Relaxed crystal structures

Ca16AlMo15O48 (P-1), relaxed in r2SCAN+U:
{"group": "P-1", "cell": {"a": 10.86, "b": 10.99, "c": 11, "alpha": 89.96, "beta": 60.67, "gamma": 60.91}, "sites": [["Ca", "2i", 0.2143, 0.6582, 0.9025], ["Ca", "2i", 0.223, 0.1505, 0.3986], ["Ca", "2i", 0.2249, 0.905, 0.1438], ["Ca", "2i", 0.2309, 0.4021, 0.6526], ["Ca", "2i", 0.2623, 0.0978, 0.8521], ["Ca", "2i", 0.2679, 0.6002, 0.3457], ["Ca", "2i", 0.2804, 0.3504, 0.0988], ["Ca", "2i", 0.2803, 0.849, 0.6077], ["Al", "1a", 0, 0, 0], ["Mo", "1b", 0, 0, 0.5], ["Mo", "1c", 0, 0.5, 0], ["Mo", "1d", 0.5, 0, 0], ["Mo", "1e", 0.5, 0.5, 0], ["Mo", "1f", 0.5, 0, 0.5], ["Mo", "1g", 0, 0.5, 0.5], ["Mo", "1h", 0.5, 0.5, 0.5], ["Mo", "2i", 0.0009, 0.7522, 0.7515], ["Mo", "2i", 0.0025, 0.2462, 0.751], ["Mo", "2i", 0.4958, 0.7513, 0.7524], ["Mo", "2i", 0.4991, 0.7508, 0.2501], ["O", "2i", 0.0339, 0.3853, 0.1434], ["O", "2i", 0.0352, 0.8877, 0.6349], ["O", "2i", 0.0439, 0.1195, 0.0815], ["O", "2i", 0.0463, 0.3297, 0.8766], ["O", "2i", 0.0455, 0.8316, 0.3747], ["O", "2i", 0.047, 0.6272, 0.5767], ["O", "2i", 0.0474, 0.8688, 0.1106], ["O", "2i", 0.0685, 0.3524, 0.6094], ["O", "2i", 0.2369, 0.9264, 0.3828], ["O", "2i", 0.2448, 0.8782, 0.8394], ["O", "2i", 0.2475, 0.4258, 0.8771], ["O", "2i", 0.2486, 0.3763, 0.329], ["O", "2i", 0.2502, 0.1149, 0.1763], ["O", "2i", 0.2517, 0.5766, 0.1239], ["O", "2i", 0.254, 0.0718, 0.6218], ["O", "2i", 0.2587, 0.6199, 0.6711], ["O", "2i", 0.4282, 0.1441, 0.8944], ["O", "2i", 0.4339, 0.6417, 0.393], ["O", "2i", 0.4405, 0.6846, 0.1294], ["O", "2i", 0.4441, 0.1802, 0.6304], ["O", "2i", 0.4558, 0.3622, 0.4222], ["O", "2i", 0.4632, 0.8676, 0.919], ["O", "2i", 0.4705, 0.599, 0.855], ["O", "2i", 0.4748, 0.0983, 0.353]]}

Ca16Mo15SiO48 (P-1), relaxed in r2SCAN+U:
{"group": "P-1", "cell": {"a": 10.877, "b": 10.976, "c": 11.007, "alpha": 61.65, "beta": 60.54, "gamma": 60.38}, "sites": [["Ca", "2i", 0.1251, 0.6515, 0.1037], ["Ca", "2i", 0.1324, 0.1518, 0.598], ["Ca", "2i", 0.134, 0.0972, 0.1492], ["Ca", "2i", 0.1434, 0.5981, 0.6422], ["Ca", "2i", 0.3654, 0.9044, 0.85], ["Ca", "2i", 0.3691, 0.3492, 0.8939], ["Ca", "2i", 0.3715, 0.8379, 0.404], ["Ca", "2i", 0.3734, 0.4019, 0.3542], ["Mo", "1a", 0, 0, 0], ["Mo", "1b", 0, 0, 0.5], ["Mo", "1c", 0, 0.5, 0], ["Mo", "1d", 0.5, 0, 0], ["Mo", "1e", 0.5, 0.5, 0], ["Mo", "1f", 0.5, 0, 0.5], ["Mo", "1g", 0, 0.5, 0.5], ["Mo", "2i", 0.2504, 0.2507, 0.2489], ["Mo", "2i", 0.2521, 0.7452, 0.7495], ["Mo", "2i", 0.2545, 0.7466, 0.2514], ["Mo", "2i", 0.2548, 0.2529, 0.7444], ["Si", "1h", 0.5, 0.5, 0.5], ["O", "2i", 0.0747, 0.8552, 0.8969], ["O", "2i", 0.0761, 0.3607, 0.3889], ["O", "2i", 0.0831, 0.3964, 0.8527], ["O", "2i", 0.0826, 0.8836, 0.3662], ["O", "2i", 0.1244, 0.8304, 0.625], ["O", "2i", 0.1253, 0.327, 0.1168], ["O", "2i", 0.1274, 0.6273, 0.3255], ["O", "2i", 0.1289, 0.1293, 0.8221], ["O", "2i", 0.172, 0.8767, 0.0778], ["O", "2i", 0.1737, 0.3779, 0.5717], ["O", "2i", 0.1793, 0.0778, 0.371], ["O", "2i", 0.1786, 0.5792, 0.8702], ["O", "2i", 0.3202, 0.4237, 0.1288], ["O", "2i", 0.328, 0.1256, 0.9249], ["O", "2i", 0.3292, 0.9184, 0.6264], ["O", "2i", 0.3455, 0.6115, 0.4272], ["O", "2i", 0.3732, 0.1725, 0.3849], ["O", "2i", 0.3761, 0.8706, 0.177], ["O", "2i", 0.3815, 0.6717, 0.8696], ["O", "2i", 0.3837, 0.3837, 0.6586], ["O", "2i", 0.4213, 0.6131, 0.1351], ["O", "2i", 0.4227, 0.1422, 0.1079], ["O", "2i", 0.4263, 0.1069, 0.6487], ["O", "2i", 0.4268, 0.6243, 0.601]]}

Ca16LaMo15O48 (P1), relaxed in r2SCAN+U:
{"group": "P1", "cell": {"a": 11.173, "b": 10.959, "c": 11.152, "alpha": 60.72, "beta": 90.2, "gamma": 119.99}, "sites": [["Ca", "1a", 0.152, 0.7854, 0.098], ["Ca", "1a", 0.8328, 0.2344, 0.8906], ["Ca", "1a", 0.5825, 0.735, 0.1463], ["Ca", "1a", 0.4067, 0.2923, 0.8397], ["Ca", "1a", 0.6434, 0.8001, 0.5851], ["Ca", "1a", 0.3447, 0.2306, 0.3964], ["Ca", "1a", 0.0955, 0.7395, 0.6457], ["Ca", "1a", 0.8884, 0.2821, 0.3422], ["Ca", "1a", 0.6451, 0.2929, 0.5936], ["Ca", "1a", 0.3408, 0.7324, 0.3906], ["Ca", "1a", 0.0909, 0.2501, 0.6309], ["Ca", "1a", 0.892, 0.7748, 0.3525], ["Ca", "1a", 0.1457, 0.3102, 0.0919], ["Ca", "1a", 0.8396, 0.7131, 0.8971], ["Ca", "1a", 0.5895, 0.2424, 0.1447], ["Ca", "1a", 0.3976, 0.7803, 0.8432], ["La", "1a", -0.0065, 0.0127, -0.0064], ["Mo", "1a", 0.2468, 0.0131, 0.7404], ["Mo", "1a", 0.4928, 0.0124, -0.0082], ["Mo", "1a", 0.2445, 0.0151, 0.2451], ["Mo", "1a", 0.4933, 0.012, 0.4937], ["Mo", "1a", 0.738, 0.011, 0.2445], ["Mo", "1a", -0.007, 0.0111, 0.4933], ["Mo", "1a", 0.7423, 0.0091, 0.7413], ["Mo", "1a", 0.4929, 0.5122, 0.4936], ["Mo", "1a", 0.7414, 0.5096, 0.2453], ["Mo", "1a", -0.0069, 0.5127, 0.493], ["Mo", "1a", 0.7451, 0.5164, 0.74], ["Mo", "1a", -0.0074, 0.5114, -0.0067], ["Mo", "1a", 0.2444, 0.5141, 0.7414], ["Mo", "1a", 0.4931, 0.5118, -0.0069], ["Mo", "1a", 0.2419, 0.5084, 0.2461], ["O", "1a", 0.3582, 0.9492, 0.8802], ["O", "1a", 0.6239, 0.0751, 0.1021], ["O", "1a", 0.385, 0.9819, 0.3513], ["O", "1a", 0.6019, 0.042, 0.6357], ["O", "1a", 0.3674, 0.7625, 0.1603], ["O", "1a", 0.6166, 0.2621, 0.8224], ["O", "1a", 0.359, 0.0571, 0.073], ["O", "1a", 0.6252, 0.9657, 0.9124], ["O", "1a", 0.794, 0.9491, 0.1297], ["O", "1a", 0.1969, 0.0688, 0.8562], ["O", "1a", 0.4202, 0.2553, 0.6128], ["O", "1a", 0.5637, 0.768, 0.374], ["O", "1a", 0.8567, 0.9478, 0.3872], ["O", "1a", 0.136, 0.073, 0.6052], ["O", "1a", 0.8825, 0.9721, 0.8275], ["O", "1a", 0.1049, 0.0527, 0.1598], ["O", "1a", 0.8686, 0.7642, 0.6648], ["O", "1a", 0.123, 0.2594, 0.3258], ["O", "1a", 0.8587, 0.061, 0.5626], ["O", "1a", 0.1326, 0.9659, 0.4252], ["O", "1a", 0.3224, 0.9655, 0.6242], ["O", "1a", 0.6637, 0.0588, 0.3726], ["O", "1a", 0.9114, 0.2525, 0.1243], ["O", "1a", 0.0748, 0.7718, 0.8619], ["O", "1a", 0.847, 0.4421, 0.392], ["O", "1a", 0.1399, 0.5835, 0.5933], ["O", "1a", 0.8879, 0.486, 0.8524], ["O", "1a", 0.0977, 0.5351, 0.1346], ["O", "1a", 0.8701, 0.2694, 0.6647], ["O", "1a", 0.1163, 0.7553, 0.3211], ["O", "1a", 0.8648, 0.5592, 0.576], ["O", "1a", 0.1223, 0.4674, 0.409], ["O", "1a", 0.32, 0.4569, 0.6179], ["O", "1a", 0.6643, 0.5636, 0.3708], ["O", "1a", 0.9228, 0.7336, 0.1404], ["O", "1a", 0.0636, 0.2906, 0.8422], ["O", "1a", 0.3422, 0.441, 0.885], ["O", "1a", 0.6422, 0.5809, 0.1029], ["O", "1a", 0.3861, 0.4807, 0.3549], ["O", "1a", 0.601, 0.5463, 0.631], ["O", "1a", 0.3862, 0.2735, 0.1679], ["O", "1a", 0.6011, 0.7504, 0.8181], ["O", "1a", 0.3666, 0.5561, 0.0742], ["O", "1a", 0.6193, 0.4665, 0.9125], ["O", "1a", 0.8197, 0.4582, 0.1158], ["O", "1a", 0.166, 0.5654, 0.8708], ["O", "1a", 0.4106, 0.7633, 0.6188], ["O", "1a", 0.5733, 0.2604, 0.3714]]}

Ca16SnMo15O48 (P-1), relaxed in r2SCAN+U:
{"group": "P-1", "cell": {"a": 10.931, "b": 11.029, "c": 11.034, "alpha": 61.95, "beta": 60.64, "gamma": 60.45}, "sites": [["Ca", "2i", 0.1318, 0.6536, 0.0971], ["Ca", "2i", 0.134, 0.1508, 0.5965], ["Ca", "2i", 0.1351, 0.5964, 0.6508], ["Ca", "2i", 0.1357, 0.0976, 0.1504], ["Ca", "2i", 0.3659, 0.4025, 0.3504], ["Ca", "2i", 0.3678, 0.3481, 0.9012], ["Ca", "2i", 0.3702, 0.847, 0.4012], ["Ca", "2i", 0.3695, 0.9002, 0.8471], ["Sn", "1a", 0, 0, 0], ["Mo", "1b", 0, 0, 0.5], ["Mo", "1c", 0, 0.5, 0], ["Mo", "1d", 0.5, 0, 0], ["Mo", "1e", 0.5, 0.5, 0], ["Mo", "1f", 0.5, 0, 0.5], ["Mo", "1g", 0, 0.5, 0.5], ["Mo", "1h", 0.5, 0.5, 0.5], ["Mo", "2i", 0.2501, 0.25, 0.7502], ["Mo", "2i", 0.2496, 0.2506, 0.2499], ["Mo", "2i", 0.2498, 0.75, 0.2502], ["Mo", "2i", 0.2505, 0.7491, 0.7492], ["O", "2i", 0.0677, 0.8552, 0.8962], ["O", "2i", 0.078, 0.3905, 0.8588], ["O", "2i", 0.0788, 0.3607, 0.3887], ["O", "2i", 0.0794, 0.8892, 0.3616], ["O", "2i", 0.1229, 0.3292, 0.1194], ["O", "2i", 0.1251, 0.8286, 0.6223], ["O", "2i", 0.1256, 0.1261, 0.8206], ["O", "2i", 0.1256, 0.6284, 0.324], ["O", "2i", 0.1721, 0.3782, 0.5739], ["O", "2i", 0.1779, 0.0791, 0.372], ["O", "2i", 0.1797, 0.5781, 0.8652], ["O", "2i", 0.1801, 0.8732, 0.0691], ["O", "2i", 0.3222, 0.421, 0.1279], ["O", "2i", 0.3219, 0.9199, 0.6324], ["O", "2i", 0.3268, 0.6239, 0.4266], ["O", "2i", 0.3283, 0.1219, 0.9257], ["O", "2i", 0.3726, 0.3721, 0.6777], ["O", "2i", 0.3752, 0.871, 0.1761], ["O", "2i", 0.3774, 0.1714, 0.3801], ["O", "2i", 0.3769, 0.6697, 0.8752], ["O", "2i", 0.42, 0.1395, 0.1114], ["O", "2i", 0.4205, 0.6111, 0.1382], ["O", "2i", 0.4207, 0.1084, 0.642], ["O", "2i", 0.4315, 0.6444, 0.6003]]}

Ca16GeMo15O48 (P-1), relaxed in r2SCAN+U:
{"group": "P-1", "cell": {"a": 10.865, "b": 10.992, "c": 11.012, "alpha": 61.55, "beta": 60.44, "gamma": 61.39}, "sites": [["Ca", "2i", 0.1287, 0.0966, 0.6588], ["Ca", "2i", 0.1287, 0.6042, 0.148], ["Ca", "2i", 0.1324, 0.1467, 0.0964], ["Ca", "2i", 0.1343, 0.6523, 0.5973], ["Ca", "2i", 0.3606, 0.8525, 0.9033], ["Ca", "2i", 0.3631, 0.3526, 0.4044], ["Ca", "2i", 0.3695, 0.9007, 0.3514], ["Ca", "2i", 0.3724, 0.3988, 0.8495], ["Ge", "1a", 0, 0, 0], ["Mo", "1b", 0, 0, 0.5], ["Mo", "1c", 0, 0.5, 0], ["Mo", "1d", 0.5, 0, 0], ["Mo", "1e", 0.5, 0.5, 0], ["Mo", "1f", 0.5, 0, 0.5], ["Mo", "1g", 0, 0.5, 0.5], ["Mo", "1h", 0.5, 0.5, 0.5], ["Mo", "2i", 0.2477, 0.2494, 0.7516], ["Mo", "2i", 0.2477, 0.7529, 0.2487], ["Mo", "2i", 0.25, 0.2505, 0.2499], ["Mo", "2i", 0.2499, 0.7503, 0.7523], ["O", "2i", 0.0701, 0.3992, 0.356], ["O", "2i", 0.0704, 0.8604, 0.3948], ["O", "2i", 0.0714, 0.8958, 0.8687], ["O", "2i", 0.081, 0.3599, 0.8902], ["O", "2i", 0.1214, 0.8339, 0.12], ["O", "2i", 0.1238, 0.6244, 0.8305], ["O", "2i", 0.1264, 0.324, 0.6268], ["O", "2i", 0.1277, 0.1213, 0.3248], ["O", "2i", 0.1652, 0.0702, 0.8836], ["O", "2i", 0.1707, 0.5821, 0.3693], ["O", "2i", 0.1752, 0.8689, 0.5818], ["O", "2i", 0.1775, 0.3709, 0.0782], ["O", "2i", 0.3217, 0.1292, 0.4225], ["O", "2i", 0.3237, 0.4283, 0.619], ["O", "2i", 0.3237, 0.6305, 0.9211], ["O", "2i", 0.3268, 0.9219, 0.127], ["O", "2i", 0.3722, 0.175, 0.8736], ["O", "2i", 0.3717, 0.3797, 0.1752], ["O", "2i", 0.3717, 0.6767, 0.3721], ["O", "2i", 0.3761, 0.8763, 0.67], ["O", "2i", 0.4179, 0.1401, 0.6108], ["O", "2i", 0.4259, 0.6436, 0.1024], ["O", "2i", 0.4273, 0.6029, 0.6447], ["O", "2i", 0.4299, 0.1019, 0.1434]]}

Ca16CrMo15O48 (P-1), relaxed in r2SCAN+U:
{"group": "P-1", "cell": {"a": 10.887, "b": 11.028, "c": 11.029, "alpha": 90.31, "beta": 119.42, "gamma": 119.14}, "sites": [["Ca", "2i", 0.2154, 0.8551, 0.0972], ["Ca", "2i", 0.2237, 0.3506, 0.6022], ["Ca", "2i", 0.2254, 0.0964, 0.3409], ["Ca", "2i", 0.2334, 0.5995, 0.8488], ["Ca", "2i", 0.2644, 0.3911, 0.1496], ["Ca", "2i", 0.2696, 0.9032, 0.6515], ["Ca", "2i", 0.2743, 0.1473, 0.9015], ["Ca", "2i", 0.2808, 0.6505, 0.4037], ["Cr", "1a", 0, 0, 0], ["Mo", "1b", 0, 0, 0.5], ["Mo", "1c", 0, 0.5, 0], ["Mo", "1d", 0.5, 0, 0], ["Mo", "1e", 0.5, 0.5, 0], ["Mo", "1f", 0.5, 0, 0.5], ["Mo", "1g", 0, 0.5, 0.5], ["Mo", "1h", 0.5, 0.5, 0.5], ["Mo", "2i", 0, 0.2495, 0.2501], ["Mo", "2i", 0.0004, 0.2487, 0.7519], ["Mo", "2i", 0.4968, 0.248, 0.2483], ["Mo", "2i", 0.4975, 0.7495, 0.2487], ["O", "2i", 0.0284, 0.6083, 0.3586], ["O", "2i", 0.0293, 0.1132, 0.8647], ["O", "2i", 0.0391, 0.1684, 0.121], ["O", "2i", 0.048, 0.3765, 0.9213], ["O", "2i", 0.0506, 0.6716, 0.6258], ["O", "2i", 0.0557, 0.8738, 0.4216], ["O", "2i", 0.0645, 0.1387, 0.3946], ["O", "2i", 0.0677, 0.6398, 0.8969], ["O", "2i", 0.2343, 0.6152, 0.1666], ["O", "2i", 0.241, 0.4208, 0.3719], ["O", "2i", 0.2453, 0.1224, 0.6734], ["O", "2i", 0.2486, 0.9214, 0.8694], ["O", "2i", 0.2499, 0.0806, 0.1237], ["O", "2i", 0.2565, 0.3778, 0.8294], ["O", "2i", 0.2574, 0.8793, 0.3281], ["O", "2i", 0.2584, 0.5785, 0.6285], ["O", "2i", 0.4361, 0.3568, 0.111], ["O", "2i", 0.4363, 0.8574, 0.6134], ["O", "2i", 0.4405, 0.3257, 0.3733], ["O", "2i", 0.4504, 0.6229, 0.08], ["O", "2i", 0.4558, 0.1316, 0.5764], ["O", "2i", 0.4563, 0.8266, 0.8876], ["O", "2i", 0.4661, 0.8884, 0.1453], ["O", "2i", 0.4757, 0.3935, 0.6437]]}

Ca16BiMo15O48 (P1), relaxed in r2SCAN+U:
{"group": "P1", "cell": {"a": 11.157, "b": 10.961, "c": 11.122, "alpha": 60.23, "beta": 91.05, "gamma": 119.86}, "sites": [["Ca", "1a", 0.152, 0.7854, 0.098], ["Ca", "1a", 0.8332, 0.2192, 0.9024], ["Ca", "1a", 0.5808, 0.7228, 0.153], ["Ca", "1a", 0.401, 0.2765, 0.8504], ["Ca", "1a", 0.6448, 0.7868, 0.5983], ["Ca", "1a", 0.3423, 0.2153, 0.4055], ["Ca", "1a", 0.0924, 0.7318, 0.6536], ["Ca", "1a", 0.8854, 0.271, 0.3461], ["Ca", "1a", 0.646, 0.2826, 0.6036], ["Ca", "1a", 0.3422, 0.7183, 0.401], ["Ca", "1a", 0.0949, 0.2395, 0.6447], ["Ca", "1a", 0.8919, 0.7693, 0.36], ["Ca", "1a", 0.1439, 0.2975, 0.0973], ["Ca", "1a", 0.8339, 0.6982, 0.9068], ["Ca", "1a", 0.5879, 0.2271, 0.1496], ["Ca", "1a", 0.3929, 0.7679, 0.8485], ["Bi", "1a", -0.0063, 0.004, 0.002], ["Mo", "1a", 0.2451, 0.0021, 0.7477], ["Mo", "1a", 0.4907, -0.0003, 0.0004], ["Mo", "1a", 0.2406, 0.0006, 0.2548], ["Mo", "1a", 0.4906, -0.0021, 0.4993], ["Mo", "1a", 0.7378, -0.0017, 0.2531], ["Mo", "1a", -0.0091, 0.003, 0.501], ["Mo", "1a", 0.7414, 0.001, 0.7486], ["Mo", "1a", 0.4913, 0.4993, 0.5009], ["Mo", "1a", 0.741, 0.4958, 0.255], ["Mo", "1a", -0.0089, 0.5017, 0.5008], ["Mo", "1a", 0.7422, 0.503, 0.749], ["Mo", "1a", -0.0098, 0.5001, 0.0022], ["Mo", "1a", 0.2418, 0.5058, 0.7467], ["Mo", "1a", 0.4887, 0.4984, 0.0022], ["Mo", "1a", 0.2388, 0.4979, 0.2536], ["O", "1a", 0.3553, 0.9368, 0.8888], ["O", "1a", 0.6258, 0.0564, 0.1131], ["O", "1a", 0.3915, 0.9717, 0.3565], ["O", "1a", 0.6047, 0.0316, 0.6401], ["O", "1a", 0.366, 0.7503, 0.1711], ["O", "1a", 0.6154, 0.2419, 0.8313], ["O", "1a", 0.3626, 0.0477, 0.0805], ["O", "1a", 0.6212, 0.9508, 0.9183], ["O", "1a", 0.7956, 0.9401, 0.1335], ["O", "1a", 0.1889, 0.0581, 0.8696], ["O", "1a", 0.4249, 0.255, 0.6172], ["O", "1a", 0.5613, 0.7443, 0.3849], ["O", "1a", 0.8504, 0.9422, 0.3904], ["O", "1a", 0.1355, 0.0664, 0.6085], ["O", "1a", 0.8739, 0.9596, 0.8279], ["O", "1a", 0.0941, 0.0412, 0.1594], ["O", "1a", 0.8672, 0.7619, 0.6706], ["O", "1a", 0.1147, 0.2505, 0.3311], ["O", "1a", 0.8546, 0.0513, 0.5685], ["O", "1a", 0.1251, 0.9559, 0.4276], ["O", "1a", 0.3191, 0.9499, 0.6285], ["O", "1a", 0.6636, 0.0512, 0.3695], ["O", "1a", 0.9166, 0.2529, 0.118], ["O", "1a", 0.0634, 0.7477, 0.878], ["O", "1a", 0.8365, 0.4198, 0.3999], ["O", "1a", 0.1474, 0.5826, 0.6016], ["O", "1a", 0.8793, 0.4723, 0.8597], ["O", "1a", 0.0904, 0.5276, 0.1458], ["O", "1a", 0.8592, 0.2425, 0.6804], ["O", "1a", 0.1115, 0.7595, 0.3207], ["O", "1a", 0.8621, 0.5493, 0.5826], ["O", "1a", 0.1252, 0.4588, 0.42], ["O", "1a", 0.3185, 0.4518, 0.6293], ["O", "1a", 0.6692, 0.547, 0.3729], ["O", "1a", 0.9118, 0.7062, 0.1388], ["O", "1a", 0.0582, 0.2624, 0.857], ["O", "1a", 0.347, 0.4357, 0.8946], ["O", "1a", 0.6332, 0.5667, 0.1081], ["O", "1a", 0.3882, 0.4678, 0.3593], ["O", "1a", 0.6044, 0.5334, 0.6399], ["O", "1a", 0.3743, 0.2544, 0.1728], ["O", "1a", 0.6037, 0.7437, 0.8289], ["O", "1a", 0.3588, 0.5449, 0.0824], ["O", "1a", 0.618, 0.4522, 0.9195], ["O", "1a", 0.8075, 0.4384, 0.1313], ["O", "1a", 0.1672, 0.5524, 0.8721], ["O", "1a", 0.4245, 0.7581, 0.6234], ["O", "1a", 0.571, 0.2531, 0.3722]]}

CaGeO3 (Pnma), relaxed in r2SCAN+U:
{"group": "Pnma", "cell": {"a": 5.286, "b": 7.448, "c": 5.261}, "sites": [["Ca", "4c", 0.035, 0.25, 0.493], ["Ge", "4a", 0, 0, 0], ["O", "4c", 0.4882, 0.25, 0.5676], ["O", "8d", 0.2146, 0.5352, 0.7137]]}
